Relaxed crystal structures

WI6 (P-31m), relaxed in rev-vdW-DF2:
{"group": "P-31m", "cell": {"a": 6.84, "c": 6.196}, "sites": [["W", "1a", 0, 0, 0], ["I", "6k", 0.323, 0, 0.2503]]}

WSe2 (C2/m), relaxed in rev-vdW-DF2:
{"group": "C2/m", "cell": {"a": 13.971, "b": 3.302, "c": 5.927, "beta": 111.14}, "sites": [["W", "4i", 0.2572, 0, 0.1956], ["Se", "4i", 0.3955, 0.5, 0.2051], ["Se", "4i", 0.3572, 0, 0.6687]]}

WP4 (C2/c), relaxed in rev-vdW-DF2:
{"group": "C2/c", "cell": {"a": 5.347, "b": 11.168, "c": 5.86, "beta": 110.91}, "sites": [["W", "4e", 0, 0.9408, 0.25], ["P", "8f", 0.2218, 0.4056, 0.8175], ["P", "8f", 0.2768, 0.7787, 0.1887]]}

W2N3H (P63/mmc), relaxed in rev-vdW-DF2:
{"group": "P6_3/mmc", "cell": {"a": 2.886, "c": 15.626}, "sites": [["H", "2a", 0, 0, 0], ["W", "4f", "1/3", "2/3", 0.1587], ["N", "2b", 0, 0, 0.25], ["N", "4e", 0, 0, 0.0816]]}

WI4Br2 (C2/m), relaxed in rev-vdW-DF2:
{"group": "C2/m", "cell": {"a": 6.436, "b": 12.12, "c": 6.066, "beta": 93.26}, "sites": [["W", "2a", 0, 0, 0], ["Br", "4i", 0.3049, 0, 0.2678], ["I", "8j", 0.8194, 0.1579, 0.2387]]}

WI4Br2 (C2/m), relaxed in HSE06+D3:
{"group": "C2/m", "cell": {"a": 6.307, "b": 11.915, "c": 5.989, "beta": 92.66}, "sites": [["W", "2a", 0, 0, 0], ["Br", "4i", 0.3065, 0, 0.2647], ["I", "8j", 0.8179, 0.1585, 0.2397]]}

WI5Br (C2/m), relaxed in rev-vdW-DF2:
{"group": "C2/m", "cell": {"a": 6.707, "b": 11.887, "c": 12.267, "beta": 91.89}, "sites": [["W", "2a", 0, 0, 0], ["W", "2c", 0, 0, 0.5], ["I", "4i", 0.3282, 0, 0.1327], ["Br", "4i", 0.296, 0, 0.6271], ["I", "8j", 0.8364, 0.1611, 0.1237], ["I", "8j", 0.8281, 0.1607, 0.6208]]}

WO2 (P21/c), relaxed in rev-vdW-DF2:
{"group": "P2_1/c", "cell": {"a": 5.581, "b": 4.917, "c": 5.689, "beta": 120.57}, "sites": [["W", "4e", 0.2304, 0.9935, 0.014], ["O", "4e", 0.1128, 0.2212, 0.2336], ["O", "4e", 0.3909, 0.6995, 0.298]]}
